Relaxed point defects in BNC14Si16 (I-42m)

Each is one defect in a periodic cell, named by the atoms that it adds and removes. Nearby atoms may have rearranged, and its site needn't be the most stable one. Unless it was free, the lattice is the bulk crystal's, which may come from another functional.

One interstitial B atom (B5C56N4Si64, charge +2, atomic moments summing to 0.4 μB), loosely relaxed in r2SCAN:
129
Lattice="-8.7285 8.7285 0 8.7285 8.7285 0 0 8.7285 -8.7437" pbc="T T T"
B -0.045 8.771 -8.681
N 4.367 13.092 -8.739
C 2.214 15.243 -8.736
C -6.522 15.251 -8.732
B 0.002 17.455 -8.742
C -2.209 19.666 -8.74
Si -1.131 12.052 -7.697
Si 1.081 14.187 -7.657
Si -5.426 16.352 -7.655
Si 3.267 16.377 -7.658
Si -3.264 18.539 -7.653
Si 5.402 18.587 -7.698
Si -1.082 20.719 -7.653
Si 1.103 22.881 -7.654
Si 1.278 9.818 -7.646
Si 3.285 11.999 -7.634
Si -3.27 14.196 -7.641
Si 5.457 14.172 -7.633
Si 7.637 16.182 -7.645
Si -1.104 16.352 -7.639
Si 1.103 18.56 -7.639
Si 3.259 20.726 -7.641
B -0.691 9.43 -7.283
C -2.111 8.797 -6.599
C -0.067 10.838 -6.594
C -2.183 13.091 -6.585
C 2.162 13.082 -6.595
C -4.363 15.276 -6.581
C 4.375 15.298 -6.596
C -4.355 19.63 -6.586
C 4.365 19.642 -6.584
C -2.171 21.812 -6.587
C 2.182 21.821 -6.58
C -8.718 15.23 -6.522
C -0.007 15.266 -6.53
C -6.501 17.445 -6.521
C -2.19 17.448 -6.527
C 2.19 17.465 -6.53
C 0.009 19.646 -6.527
Si 1.097 7.629 -5.482
Si -3.269 11.996 -5.478
Si 1.097 11.986 -5.461
Si 5.47 11.986 -5.476
Si -5.466 14.194 -5.473
Si -1.095 14.182 -5.464
Si 3.256 14.199 -5.475
Si -3.272 16.36 -5.457
Si 1.097 16.358 -5.484
Si 5.467 16.357 -5.459
Si -1.102 18.557 -5.482
Si 3.273 18.551 -5.465
Si 1.095 20.727 -5.458
Si 3.305 9.815 -5.449
Si 7.639 14.151 -5.449
Si -1.086 9.811 -5.306
C -2.138 6.585 -4.385
C 2.149 6.58 -4.373
C -4.347 8.738 -4.386
C 2.145 10.867 -4.385
C -8.722 13.087 -4.367
B -4.364 13.093 -4.366
C -0.007 13.075 -4.386
B 4.361 13.096 -4.382
C -2.147 15.303 -4.367
C 2.148 15.308 -4.373
C -4.358 17.452 -4.367
N -0.001 17.459 -4.368
C -2.154 19.611 -4.37
C 2.155 19.605 -4.368
N 0.006 8.723 -4.336
C -2.167 10.894 -4.343
Si 1.095 5.449 -3.282
Si 3.28 7.631 -3.282
Si -3.284 9.815 -3.263
Si 5.443 9.826 -3.288
Si -5.469 11.987 -3.266
Si -1.09 12.012 -3.264
Si 3.253 11.996 -3.276
Si 7.629 12.013 -3.289
Si -3.259 14.197 -3.265
Si 1.096 14.179 -3.286
Si 5.459 14.202 -3.276
Si -1.099 16.362 -3.267
Si 3.276 16.358 -3.286
Si 1.095 18.556 -3.268
Si -1.101 7.609 -3.234
Si 1.118 9.829 -3.234
C -2.182 4.384 -2.172
C 2.175 4.358 -2.155
C 0.011 6.533 -2.208
C -4.361 6.561 -2.161
C 4.372 6.553 -2.154
C -2.188 8.733 -2.21
C 2.196 8.717 -2.208
C -4.369 10.903 -2.156
C -0.004 10.919 -2.211
C 4.344 10.909 -2.172
C -2.175 13.099 -2.155
C 2.166 13.089 -2.162
C 0.003 15.284 -2.193
C -2.193 17.466 -2.211
C 2.175 17.454 -2.195
C -0.007 19.652 -2.212
Si 1.08 3.282 -1.097
Si -1.093 5.461 -1.097
Si 3.261 5.466 -1.108
Si -3.27 7.639 -1.087
Si 1.106 7.621 -1.099
Si 5.445 7.647 -1.097
Si -5.436 9.807 -1.097
Si -1.101 9.829 -1.098
Si 3.265 9.82 -1.097
Si 7.583 9.873 -1.147
Si -3.258 11.986 -1.104
Si 1.088 11.996 -1.087
Si 5.432 12.022 -1.141
Si -1.081 14.164 -1.096
Si 3.259 14.194 -1.117
Si 1.11 16.346 -1.081
C -0.003 4.37 -0.009
C -2.212 6.516 -0.003
C -4.36 8.726 0
C 4.359 8.733 -0.009
C -6.501 10.95 -0.014
C 2.213 10.941 -0.003
C 6.485 10.97 -0.031
C 0.002 13.09 0.001
N 4.352 13.105 -0.009
C -2.22 15.231 -0.013

One interstitial C atom (B4C57N4Si64, charge +2), loosely relaxed in r2SCAN:
129
Lattice="-8.7285 8.7285 0 8.7285 8.7285 0 0 8.7285 -8.7437" pbc="T T T"
C 2.211 10.968 -8.738
N 4.368 13.112 -8.741
C 2.214 15.259 -8.739
C 6.522 15.26 -8.742
C 4.374 17.472 -8.741
Si -1.087 12.018 -7.654
Si 3.276 12.014 -7.652
Si 1.083 14.205 -7.657
Si 5.463 14.206 -7.654
Si -5.459 16.381 -7.656
Si 3.266 16.41 -7.68
Si -3.259 18.525 -7.688
Si 5.46 18.57 -7.658
Si -1.067 20.735 -7.672
Si 1.088 22.929 -7.654
Si 1.104 9.851 -7.639
Si -3.261 14.21 -7.628
Si -1.099 16.358 -7.644
Si 7.627 16.373 -7.642
Si 1.103 18.575 -7.642
Si 3.262 20.734 -7.63
C -2.172 13.104 -6.586
C -4.372 15.3 -6.588
C 4.375 15.337 -6.622
C -4.364 19.608 -6.63
C 4.371 19.65 -6.587
C -2.176 21.825 -6.582
C 2.175 21.845 -6.588
C -0.009 6.554 -6.534
C 2.183 8.745 -6.535
C -2.182 8.756 -6.538
C 0.014 10.945 -6.531
C 2.215 13.125 -6.547
C -0.004 15.282 -6.528
C -2.186 17.458 -6.535
C 2.187 17.483 -6.532
C 0.01 19.662 -6.531
Si 5.627 11.797 -5.632
Si 3.165 14.412 -5.569
Si 1.102 7.636 -5.483
Si 3.273 9.806 -5.466
Si -1.099 9.857 -5.484
Si -3.261 12.007 -5.476
Si 1.078 12.026 -5.45
Si -5.466 14.21 -5.477
Si -1.098 14.195 -5.46
Si 7.655 14.196 -5.458
Si -3.277 16.371 -5.462
Si 1.072 16.4 -5.484
Si 5.461 16.416 -5.469
Si -1.063 18.535 -5.49
Si 3.276 18.572 -5.463
Si 1.1 20.751 -5.462
C 0.004 4.383 -4.375
C -2.115 6.634 -4.386
C 2.153 6.592 -4.372
N -0.002 8.744 -4.371
C 4.365 8.745 -4.372
C -4.364 8.75 -4.372
C -2.152 10.9 -4.37
C 2.108 10.854 -4.378
B 4.365 12.451 -4.376
B -4.364 13.11 -4.372
C -0.003 13.111 -4.369
C 4.362 13.808 -4.369
C -2.152 15.321 -4.372
C 2.115 15.363 -4.357
N 0.003 17.473 -4.374
C -2.106 19.582 -4.366
C 2.153 19.629 -4.374
Si 1.1 5.466 -3.284
Si 3.278 7.643 -3.282
Si -1.07 7.671 -3.26
Si -3.275 9.843 -3.281
Si 1.065 9.806 -3.255
Si 5.457 9.807 -3.279
Si -5.467 12.007 -3.268
Si -1.098 12.023 -3.282
Si 7.652 12.026 -3.294
Si -3.26 14.21 -3.267
Si 1.074 14.196 -3.285
Si -1.1 16.365 -3.261
Si 3.268 16.417 -3.273
Si 1.1 18.586 -3.26
Si 5.564 14.412 -3.173
Si 3.105 11.799 -3.114
C 2.174 4.376 -2.157
C 0.006 6.553 -2.215
C 4.373 6.571 -2.156
C 2.188 8.73 -2.21
C -6.546 8.756 -2.206
C -2.186 8.754 -2.213
C -4.37 10.922 -2.157
C -0.008 10.933 -2.213
C 8.716 10.945 -2.213
C -2.174 13.116 -2.156
C 2.178 13.097 -2.163
C 6.516 13.125 -2.197
C 0.009 15.283 -2.209
C -2.182 17.473 -2.209
C -4.374 6.609 -2.121
C 4.366 10.881 -2.115
Si 1.088 3.29 -1.09
Si -1.082 5.477 -1.086
Si 3.263 5.482 -1.115
Si 1.101 7.63 -1.1
Si -3.265 7.682 -1.064
Si 5.46 7.653 -1.088
Si -5.458 9.842 -1.085
Si -1.101 9.846 -1.103
Si 3.26 9.797 -1.057
Si 7.626 9.851 -1.105
Si -3.261 12.005 -1.115
Si 1.069 12.007 -1.073
Si 5.454 12.014 -1.092
Si -1.087 14.2 -1.09
Si 3.267 14.207 -1.089
Si 1.102 16.373 -1.102
B 0 0.022 0
C -2.209 2.239 -0.006
N -4.366 4.384 -0.003
C 0.001 4.38 0
C -6.521 6.532 -0.001
C -2.213 6.531 -0.005
C -4.373 8.744 -0.003
B 0.001 8.741 0
C -2.209 10.955 0
C 2.211 10.955 -0.001
C 0.001 13.114 0

One interstitial C atom (B4C57N4Si64, charge +4), loosely relaxed in r2SCAN:
129
Lattice="-8.7285 8.7285 0 8.7285 8.7285 0 0 8.7285 -8.7437" pbc="T T T"
C 2.226 15.215 -8.722
C 4.378 17.431 -8.716
B 0.014 17.455 -8.741
N -4.346 21.821 -8.738
Si 3.116 16.491 -7.766
Si -1.1 11.993 -7.659
Si 3.265 11.989 -7.671
Si 5.568 14.102 -7.719
Si 1.018 14.184 -7.689
Si -5.448 16.372 -7.658
Si -3.254 18.533 -7.677
Si 1.104 18.574 -7.653
Si -1.013 20.692 -7.692
Si 1.113 22.915 -7.663
Si 1.107 9.831 -7.645
Si -3.26 14.198 -7.632
Si -1.113 16.359 -7.647
Si 7.649 16.355 -7.644
Si 5.466 18.555 -7.643
Si 3.275 20.726 -7.631
C -2.172 13.087 -6.593
C 2.108 13.066 -6.62
C -4.365 15.288 -6.593
C 4.377 19.632 -6.587
C -4.362 19.654 -6.589
C -2.08 21.786 -6.618
C 2.19 21.832 -6.591
C -2.177 8.723 -6.54
C 2.201 8.747 -6.539
C -0.002 10.909 -6.539
C -8.705 15.279 -6.543
C -0.021 15.271 -6.533
C -2.192 17.459 -6.532
C 2.195 17.452 -6.503
C 0.036 19.637 -6.524
C 4.583 14.972 -6.293
Si 5.59 11.902 -5.624
Si 2.873 14.282 -5.556
Si 1.128 7.632 -5.486
Si -1.091 9.835 -5.477
Si 3.285 9.805 -5.466
Si -3.254 11.993 -5.476
Si 1.04 11.979 -5.453
Si -5.453 14.198 -5.48
Si -1.113 14.176 -5.46
Si 7.719 14.184 -5.467
Si -3.278 16.358 -5.465
Si 1.025 16.397 -5.476
Si -1.092 18.554 -5.497
Si 3.299 18.567 -5.454
Si 1.127 20.736 -5.463
Si 5.555 16.438 -5.381
C 4.685 13.978 -5.288
C 2.167 6.58 -4.375
C -4.353 8.728 -4.373
N 0.028 8.744 -4.371
C -2.147 10.879 -4.373
C 2.164 10.891 -4.386
C -8.696 13.094 -4.373
B -4.357 13.093 -4.373
C -0.008 13.094 -4.373
C -2.153 15.309 -4.374
C -4.358 17.463 -4.379
N -0.022 17.478 -4.372
C -2.169 19.645 -4.374
C 2.168 19.607 -4.373
C -2.061 6.608 -4.349
B 4.287 13.062 -4.334
C 2.085 15.346 -4.343
Si 1.127 5.45 -3.284
Si 3.292 7.627 -3.293
Si -3.261 9.832 -3.276
Si 1.103 9.821 -3.26
Si 5.447 9.807 -3.289
Si -5.453 11.989 -3.268
Si -1.097 12.002 -3.283
Si 7.666 12.02 -3.298
Si -3.255 14.192 -3.272
Si 1.039 14.173 -3.258
Si -1.116 16.355 -3.259
Si 3.277 16.397 -3.28
Si 1.106 18.572 -3.263
Si -1.025 7.667 -3.237
Si 3.183 11.898 -3.182
Si 5.592 14.35 -3.186
C 2.187 4.356 -2.154
C 0.038 6.534 -2.204
C -4.362 6.56 -2.179
C 4.378 6.555 -2.157
C -2.17 8.739 -2.215
C 2.206 8.719 -2.218
C 6.535 8.745 -2.214
C -4.361 10.899 -2.16
C 0.006 10.92 -2.221
C 4.366 10.9 -2.157
C -2.168 13.099 -2.158
C 2.185 13.102 -2.171
C 6.533 13.099 -2.198
C -0.003 15.277 -2.205
C 2.189 17.458 -2.218
C -0.011 19.654 -2.224
Si 1.088 3.27 -1.102
Si -1.081 5.474 -1.093
Si 3.286 5.454 -1.126
Si 1.106 7.637 -1.116
Si 5.465 7.629 -1.101
Si -3.254 7.666 -1.08
Si -5.454 9.821 -1.096
Si -1.088 9.832 -1.109
Si 3.26 9.808 -1.087
Si 7.627 9.837 -1.11
Si -3.241 11.972 -1.13
Si 1.09 11.99 -1.09
Si 5.456 11.999 -1.095
Si -1.075 14.176 -1.098
Si 3.274 14.195 -1.095
Si 1.108 16.357 -1.104
N -4.359 4.37 -0.012
C -0.025 4.353 -0.027
C -6.504 6.525 -0.01
C -2.213 6.521 -0.012
B -8.725 8.737 -0.009
C -4.365 8.737 -0.007
C -6.517 10.945 -0.009
C -2.191 10.938 -0.002
C 2.226 10.942 -0.002
C 6.51 10.94 -0.009
C 0.028 13.098 -0.016
C -2.198 15.253 -0.006

One interstitial C atom (B4C57N4Si64, charge -2), loosely relaxed in r2SCAN:
129
Lattice="-8.7285 8.7285 0 8.7285 8.7285 0 0 8.7285 -8.7437" pbc="T T T"
B 0.001 8.732 -8.722
C -6.512 15.245 -8.727
C -2.207 15.242 -8.735
C 2.236 15.227 -8.714
C -4.361 17.45 -8.724
B 0.014 17.451 -8.733
C -6.506 19.661 -8.731
C -2.2 19.661 -8.723
C 2.22 19.673 -8.738
N -4.348 21.809 -8.729
C 0.01 21.819 -8.733
C -2.202 23.967 -8.739
Si -1.088 12.05 -7.698
Si 5.398 18.554 -7.722
Si 1.094 9.835 -7.598
Si 3.272 11.98 -7.619
Si -3.267 14.203 -7.628
Si 1.101 14.17 -7.644
Si 5.483 14.189 -7.619
Si -1.098 16.349 -7.632
Si -5.462 16.378 -7.627
Si 3.292 16.363 -7.647
Si 7.625 16.358 -7.6
Si -3.271 18.54 -7.639
Si 1.115 18.559 -7.633
Si -1.077 20.729 -7.642
Si 3.261 20.728 -7.632
Si 1.085 22.899 -7.639
C 6.409 17.491 -6.667
C -0.015 11.038 -6.617
C -2.179 13.101 -6.592
C 2.189 13.094 -6.569
C -4.367 15.279 -6.575
C 4.379 15.282 -6.571
C -4.353 19.625 -6.563
C 4.364 19.645 -6.597
C -2.164 21.809 -6.567
C 2.188 21.82 -6.578
C 2.209 8.728 -6.515
C 0.003 15.263 -6.521
C -2.186 17.446 -6.514
C 2.202 17.461 -6.522
C 0.016 19.645 -6.515
C 0.013 23.937 -6.542
Si -1.248 9.973 -5.713
Si -3.265 11.999 -5.477
Si 1.079 11.998 -5.458
Si 5.472 11.988 -5.465
Si -5.447 14.17 -5.458
Si -1.09 14.174 -5.454
Si 3.279 14.194 -5.47
Si 1.112 16.352 -5.473
Si 5.495 16.392 -5.466
Si 3.295 18.548 -5.457
Si -1.096 18.556 -5.469
Si 1.067 7.633 -5.434
Si 3.26 9.804 -5.438
Si 7.661 14.187 -5.446
Si -3.284 16.359 -5.445
Si 1.104 20.738 -5.447
N -0.304 8.753 -5.24
C 0.012 4.358 -4.353
C -4.347 8.732 -4.368
C 4.365 8.724 -4.352
C -2.156 10.9 -4.39
C 2.152 10.894 -4.354
B -4.344 13.076 -4.365
C 0.005 13.097 -4.363
B 4.378 13.099 -4.357
C -6.517 15.232 -4.378
C -2.147 15.302 -4.362
C 2.164 15.306 -4.361
N 0.008 17.455 -4.362
C -2.148 19.607 -4.355
C 2.166 19.605 -4.364
C -2.121 6.59 -4.349
C 0.275 8.504 -3.967
Si 1.122 5.441 -3.265
Si 3.271 7.61 -3.274
Si -3.236 9.801 -3.287
Si 5.448 9.815 -3.27
Si -5.443 11.976 -3.254
Si -1.07 11.983 -3.285
Si 3.259 11.995 -3.27
Si 7.645 12.009 -3.271
Si -3.251 14.178 -3.255
Si 1.099 14.178 -3.274
Si 5.488 14.212 -3.273
Si 3.296 16.366 -3.277
Si 1.113 18.556 -3.25
Si -1.027 7.565 -3.151
Si 1.172 9.813 -3.16
Si -1.097 16.352 -3.25
C -2.171 4.378 -2.153
C -2.19 8.72 -2.181
C -4.346 10.887 -2.151
C 0.015 10.946 -2.175
C 4.354 10.909 -2.154
C -2.16 13.084 -2.152
C 0.013 15.268 -2.201
C 2.201 17.449 -2.203
C -2.184 17.462 -2.202
C 0.002 19.643 -2.203
C 2.199 4.335 -2.139
C 0.037 6.45 -2.11
C 4.387 6.535 -2.144
C -4.349 6.558 -2.148
C 2.263 8.704 -2.13
C 2.179 13.094 -2.147
Si 1.1 3.264 -1.072
Si -1.069 5.433 -1.061
Si 3.281 5.448 -1.094
Si -3.268 7.649 -1.074
Si 1.131 7.601 -1.079
Si 5.459 7.631 -1.076
Si -5.442 9.81 -1.072
Si -1.087 9.827 -1.103
Si 3.284 9.804 -1.072
Si 7.626 9.833 -1.087
Si -3.247 11.978 -1.097
Si 1.086 12.009 -1.073
Si 5.46 12.005 -1.122
Si -1.08 14.174 -1.075
Si 3.265 14.202 -1.102
Si 1.108 16.355 -1.082
N -4.365 4.375 0
C 0.011 4.371 -0.001
C 4.346 8.724 -0.018
C 6.503 10.964 -0.018

One interstitial C atom (B4C57N4Si64, charge +1, atomic moments summing to 0.5 μB), loosely relaxed in r2SCAN:
129
Lattice="-8.7285 8.7285 0 8.7285 8.7285 0 0 8.7285 -8.7437" pbc="T T T"
C 2.211 10.968 -8.736
N 4.367 13.108 -8.741
C 2.212 15.259 -8.74
C 6.519 15.257 -8.739
C 4.369 17.473 -8.741
C -2.209 19.685 -8.741
Si -1.088 12.019 -7.656
Si -5.457 16.38 -7.661
Si 3.265 16.411 -7.68
Si -3.262 18.529 -7.682
Si 5.459 18.567 -7.661
Si -1.077 20.74 -7.66
Si 1.086 22.93 -7.658
Si 1.106 9.847 -7.639
Si 3.28 12.011 -7.642
Si -3.263 14.21 -7.633
Si 1.089 14.203 -7.649
Si 5.454 14.207 -7.641
Si -1.099 16.357 -7.646
Si 7.628 16.37 -7.643
Si 1.104 18.578 -7.643
Si 3.26 20.735 -7.631
C -2.176 13.102 -6.587
C -4.372 15.298 -6.588
C 4.364 15.349 -6.63
C -4.363 19.597 -6.635
C 4.372 19.65 -6.59
C -2.185 21.825 -6.571
C 2.172 21.847 -6.59
C -0.01 6.553 -6.533
C 2.185 8.739 -6.536
C -2.179 8.755 -6.541
C 0.011 10.943 -6.536
C 2.217 13.125 -6.539
C -0.007 15.282 -6.529
C -2.182 17.456 -6.537
C 2.188 17.489 -6.533
C 0.011 19.663 -6.534
Si 5.608 11.796 -5.593
Si 1.099 7.637 -5.482
Si 3.272 9.81 -5.465
Si -1.097 9.854 -5.483
Si -3.263 12.005 -5.474
Si -5.469 14.209 -5.478
Si -1.098 14.193 -5.462
Si 7.647 14.196 -5.453
Si 3.185 14.413 -5.541
Si -3.274 16.374 -5.465
Si 1.073 16.401 -5.486
Si 5.462 16.41 -5.472
Si -1.063 18.537 -5.487
Si 3.28 18.572 -5.461
Si 1.099 20.75 -5.463
Si 1.079 12.019 -5.448
C 0.006 4.382 -4.374
C -2.1 6.649 -4.383
C 2.153 6.592 -4.371
C -4.363 8.747 -4.372
N -0.005 8.74 -4.368
C 4.365 8.741 -4.372
C 2.088 10.831 -4.385
C -2.151 10.899 -4.371
B 4.365 12.472 -4.373
B -4.364 13.113 -4.372
C -0.005 13.111 -4.37
C 4.363 13.856 -4.37
C -2.151 15.321 -4.373
C 2.101 15.379 -4.361
N 0.007 17.468 -4.376
C -2.086 19.56 -4.36
C 2.152 19.628 -4.373
Si 1.099 5.465 -3.282
Si 3.276 7.645 -3.279
Si -1.072 7.673 -3.258
Si -3.278 9.843 -3.283
Si 1.064 9.809 -3.257
Si 5.458 9.81 -3.279
Si -5.465 12.005 -3.27
Si -1.098 12.021 -3.281
Si 7.651 12.02 -3.296
Si -3.258 14.209 -3.266
Si 1.082 14.196 -3.292
Si -1.098 16.365 -3.262
Si 3.268 16.41 -3.272
Si 1.098 18.583 -3.261
Si 3.123 11.796 -3.152
Si 5.544 14.413 -3.203
C -0.01 2.215 -2.207
C 2.178 4.374 -2.157
C 0.008 6.553 -2.215
C 4.373 6.57 -2.156
C 2.183 8.727 -2.207
C -6.549 8.755 -2.203
C -2.187 8.761 -2.211
C -4.371 10.922 -2.154
C -0.01 10.935 -2.21
C -2.171 13.119 -2.154
C 2.187 13.096 -2.174
C 6.512 13.125 -2.205
C 0.011 15.281 -2.211
C -2.184 17.468 -2.208
C -4.363 6.622 -2.113
C 4.364 10.869 -2.109
Si 1.089 3.29 -1.088
Si -1.088 5.475 -1.095
Si 3.264 5.481 -1.111
Si 1.1 7.629 -1.098
Si -3.263 7.684 -1.064
Si 5.458 7.652 -1.083
Si -5.458 9.838 -1.083
Si -1.103 9.85 -1.102
Si 3.264 9.8 -1.062
Si 7.623 9.847 -1.105
Si -3.259 12.006 -1.113
Si 1.079 12.011 -1.084
Si 5.45 12.011 -1.103
Si -1.084 14.201 -1.086
Si 3.276 14.208 -1.103
Si 1.101 16.37 -1.1
B 0.001 0.022 0
C -2.209 2.24 -0.007
N -4.365 4.38 -0.004
C 0.001 4.382 0
C -6.518 6.528 -0.006
C -2.211 6.53 -0.005
C -4.368 8.745 -0.003
B 0.001 8.745 0
C 2.21 10.957 -0.003
C 0.001 13.108 0

One interstitial C atom (B4C57N4Si64, charge +3, atomic moments summing to 0.6 μB), loosely relaxed in r2SCAN:
129
Lattice="-8.7285 8.7285 0 8.7285 8.7285 0 0 8.7285 -8.7437" pbc="T T T"
C 2.214 15.22 -8.73
C 4.37 17.415 -8.699
N -4.343 21.824 -8.729
Si -1.103 11.99 -7.662
Si 3.279 11.986 -7.655
Si 5.573 14.108 -7.711
Si 1.011 14.183 -7.709
Si -5.444 16.371 -7.657
Si -1.111 16.359 -7.652
Si 3.182 16.386 -7.657
Si -3.252 18.536 -7.668
Si -1.022 20.699 -7.68
Si 1.115 22.911 -7.661
Si 1.113 9.829 -7.641
Si -3.26 14.194 -7.637
Si 7.656 16.352 -7.641
Si 5.463 18.543 -7.644
Si 1.113 18.566 -7.648
Si 3.277 20.722 -7.633
C -2.173 13.085 -6.592
C 2.085 13.057 -6.636
C -4.362 15.285 -6.591
C 4.377 19.627 -6.584
C -4.345 19.653 -6.576
C -2.095 21.79 -6.603
C 2.192 21.827 -6.589
C -2.165 8.728 -6.537
C 2.205 8.743 -6.534
C -0.002 10.908 -6.539
C -8.704 15.273 -6.538
C -0.019 15.27 -6.533
C -2.187 17.454 -6.532
C 2.182 17.464 -6.504
C 0.033 19.637 -6.526
C 4.507 15.105 -6.418
Si 5.595 11.917 -5.556
Si 2.762 14.318 -5.586
Si 1.13 7.629 -5.483
Si -1.085 9.834 -5.473
Si 3.292 9.811 -5.463
Si -3.256 11.989 -5.476
Si 1.039 11.974 -5.452
Si -5.453 14.194 -5.478
Si -1.112 14.176 -5.46
Si 7.703 14.179 -5.465
Si -3.276 16.36 -5.464
Si 1.016 16.418 -5.474
Si -1.088 18.551 -5.491
Si 3.29 18.56 -5.456
Si 1.12 20.732 -5.461
C 4.518 14.127 -5.391
Si 5.562 16.443 -5.386
C -2.074 6.599 -4.357
C 2.169 6.576 -4.371
C -4.351 8.725 -4.374
N 0.03 8.742 -4.371
C -2.146 10.879 -4.371
C 2.166 10.895 -4.39
C -8.702 13.09 -4.37
B -4.355 13.091 -4.37
C -0.01 13.093 -4.372
B 4.42 13.096 -4.411
C -2.153 15.307 -4.372
C -4.356 17.46 -4.375
N -0.023 17.476 -4.366
C -2.136 19.607 -4.368
C 2.167 19.606 -4.369
C 2.053 15.368 -4.331
Si 1.121 5.448 -3.282
Si 3.293 7.628 -3.287
Si -3.261 9.829 -3.273
Si 1.115 9.825 -3.259
Si 5.454 9.809 -3.288
Si -5.455 11.988 -3.266
Si -1.095 11.998 -3.278
Si 7.666 12.005 -3.29
Si -3.256 14.192 -3.267
Si -1.119 16.357 -3.254
Si 3.284 16.386 -3.277
Si 1.108 18.566 -3.259
Si -1.032 7.656 -3.242
Si 3.215 11.966 -3.246
Si 1.035 14.17 -3.249
Si 5.583 14.293 -3.218
C -2.177 4.366 -2.18
C 2.187 4.354 -2.151
C -4.35 6.547 -2.185
C 0.034 6.535 -2.206
C 4.38 6.552 -2.152
C -2.169 8.736 -2.216
C 2.21 8.719 -2.215
C 6.531 8.74 -2.204
C -4.361 10.9 -2.158
C 0.01 10.919 -2.22
C 4.362 10.917 -2.177
C -2.167 13.097 -2.156
C 2.183 13.104 -2.174
C -0.005 15.278 -2.201
C 2.197 17.454 -2.215
C -0.002 19.646 -2.214
Si 1.091 3.267 -1.096
Si -1.082 5.465 -1.097
Si 3.277 5.459 -1.118
Si 1.117 7.629 -1.109
Si 5.463 7.629 -1.086
Si -3.254 7.654 -1.087
Si -5.448 9.817 -1.09
Si -1.084 9.83 -1.108
Si 3.271 9.804 -1.082
Si 7.626 9.832 -1.106
Si -3.241 11.972 -1.123
Si 1.1 11.99 -1.091
Si 5.461 11.996 -1.104
Si -1.07 14.172 -1.094
Si 3.277 14.193 -1.103
Si 1.112 16.355 -1.101
C -0.029 4.348 -0.029
C -6.5 6.522 -0.008
C -2.209 6.517 -0.013
B -8.719 8.736 -0.006
C -4.357 8.733 -0.005
B 0.016 8.726 0
C -6.508 10.945 -0.001
C -2.19 10.938 0
C 2.23 10.939 -0.003
C 6.506 10.934 -0.008
C 0.03 13.094 -0.013
N 4.371 13.096 -0.012
C -2.186 15.248 -0.006

One interstitial C atom (B4C57N4Si64, charge -1, atomic moments summing to 0.7 μB), loosely relaxed in r2SCAN:
129
Lattice="-8.7285 8.7285 0 8.7285 8.7285 0 0 8.7285 -8.7437" pbc="T T T"
B 0.002 8.73 -8.72
N -4.364 13.099 -8.742
C -6.512 15.244 -8.726
C -2.204 15.244 -8.741
C 2.231 15.228 -8.718
C -4.359 17.452 -8.726
B 0.012 17.45 -8.735
C -6.506 19.662 -8.731
C -2.203 19.664 -8.719
C 2.218 19.667 -8.741
N -4.349 21.81 -8.727
C 0.009 21.822 -8.726
C -2.201 23.967 -8.732
Si -1.089 12.055 -7.705
Si 5.401 18.549 -7.708
Si 1.106 9.829 -7.607
Si 3.272 11.98 -7.618
Si -3.263 14.2 -7.633
Si 1.099 14.173 -7.643
Si 5.479 14.187 -7.618
Si -1.097 16.349 -7.632
Si -5.447 16.371 -7.635
Si 3.284 16.362 -7.645
Si 7.629 16.353 -7.608
Si -3.269 18.539 -7.637
Si 1.112 18.557 -7.632
Si -1.077 20.727 -7.637
Si 3.26 20.723 -7.634
Si 1.089 22.904 -7.635
C -0.012 11.032 -6.621
C -2.177 13.097 -6.592
C 2.185 13.092 -6.57
C -4.359 15.273 -6.578
C 4.368 15.278 -6.572
C 6.422 17.473 -6.629
C -4.352 19.627 -6.563
C 4.364 19.641 -6.592
C -2.165 21.812 -6.565
C 2.19 21.819 -6.577
C -8.716 15.23 -6.523
C 0.001 15.262 -6.521
C -6.5 17.449 -6.521
C -2.184 17.445 -6.515
C 2.197 17.46 -6.52
C 0.017 19.643 -6.514
Si -1.295 10.017 -5.722
Si -3.273 12.004 -5.476
Si 1.08 12 -5.455
Si 5.473 11.986 -5.462
Si -5.43 14.16 -5.463
Si -1.089 14.174 -5.453
Si 3.269 14.191 -5.467
Si 1.108 16.351 -5.471
Si 5.46 16.379 -5.458
Si 3.286 18.549 -5.455
Si -1.095 18.554 -5.468
Si 1.138 7.593 -5.441
Si 3.273 9.804 -5.44
Si 7.656 14.184 -5.443
Si -3.277 16.357 -5.447
Si 1.103 20.736 -5.447
N -0.18 8.882 -5.279
C 0.012 4.36 -4.354
C -2.139 6.591 -4.355
C -4.358 8.733 -4.363
C 4.372 8.722 -4.353
C -2.166 10.899 -4.376
C 2.146 10.879 -4.352
B -4.34 13.073 -4.356
C 0.002 13.091 -4.362
B 4.37 13.094 -4.359
C -6.49 15.219 -4.372
C -2.145 15.299 -4.362
C 2.158 15.304 -4.358
N 0.008 17.455 -4.36
C -2.146 19.607 -4.355
C 2.162 19.606 -4.362
C 0.259 8.491 -4.041
Si 1.126 5.439 -3.272
Si 3.29 7.606 -3.272
Si -3.256 9.805 -3.278
Si 5.453 9.814 -3.27
Si -5.449 11.976 -3.253
Si -1.075 11.989 -3.277
Si 3.257 11.99 -3.265
Si 7.645 12.008 -3.271
Si -3.246 14.18 -3.253
Si 1.095 14.175 -3.272
Si 5.475 14.206 -3.267
Si -1.095 16.351 -3.25
Si 3.286 16.364 -3.273
Si -1.075 7.572 -3.156
Si 1.163 9.813 -3.153
Si 1.109 18.555 -3.249
C -2.172 4.378 -2.154
C -2.196 8.726 -2.178
C 0.008 10.935 -2.177
C 4.356 10.905 -2.154
C 0.012 15.266 -2.199
C 2.197 17.448 -2.2
C -2.182 17.46 -2.2
C 0.001 19.645 -2.201
C 2.197 4.34 -2.14
C 0.034 6.478 -2.144
C 4.391 6.534 -2.14
C -4.354 6.557 -2.146
C 2.256 8.701 -2.144
C -4.352 10.891 -2.147
C -2.161 13.085 -2.147
C 2.176 13.089 -2.145
Si 1.101 3.265 -1.076
Si -1.071 5.443 -1.073
Si 3.281 5.449 -1.092
Si -3.274 7.647 -1.07
Si 1.129 7.603 -1.08
Si 5.465 7.63 -1.076
Si -5.445 9.809 -1.072
Si -1.095 9.83 -1.092
Si 3.288 9.803 -1.072
Si 7.628 9.832 -1.089
Si -3.25 11.98 -1.093
Si 1.085 12.007 -1.069
Si 5.459 12.001 -1.118
Si -1.079 14.175 -1.073
Si 3.264 14.197 -1.1
Si 1.107 16.352 -1.082
C 0.013 4.379 -0.01
C 4.352 8.72 -0.012
C 6.504 10.957 -0.011
